Relaxed crystal structures

Sr2GdCu2NbO8 (I4/mcm), relaxed in r2SCAN+U:
{"group": "I4/mcm", "cell": {"a": 5.468, "c": 23.3}, "sites": [["Sr", "8g", 0, 0.5, 0.1001], ["Gd", "4b", 0, 0.5, 0.25], ["Cu", "8f", 0, 0, 0.1792], ["Nb", "4c", 0, 0, 0], ["O", "8f", 0, 0, 0.0837], ["O", "8h", 0.1837, 0.6837, 0], ["O", "16l", 0.2434, 0.7434, 0.3135]]}

Sr2GdCu2TaO8 (I4/mcm), relaxed in r2SCAN+U:
{"group": "I4/mcm", "cell": {"a": 5.464, "c": 23.354}, "sites": [["Sr", "8g", 0, 0.5, 0.1005], ["Gd", "4b", 0, 0.5, 0.25], ["Cu", "8f", 0, 0, 0.1792], ["Ta", "4c", 0, 0, 0], ["O", "8f", 0, 0, 0.0837], ["O", "8h", 0.1856, 0.6856, 0], ["O", "16l", 0.2436, 0.7436, 0.3134]]}

LaGd2CuO6 (P-1), relaxed in r2SCAN+U:
{"group": "P-1", "cell": {"a": 3.86, "b": 5.5, "c": 6.684, "alpha": 91.83, "beta": 104.32, "gamma": 89.99}, "sites": [["La", "1a", 0, 0, 0], ["Gd", "2i", 0.3775, 0.4851, 0.7211], ["Cu", "1b", 0, 0, 0.5], ["O", "2i", 0.1379, 0.7631, 0.3333], ["O", "2i", 0.1389, 0.2574, 0.3588], ["O", "2i", 0.499, 0.7389, 0.9969]]}
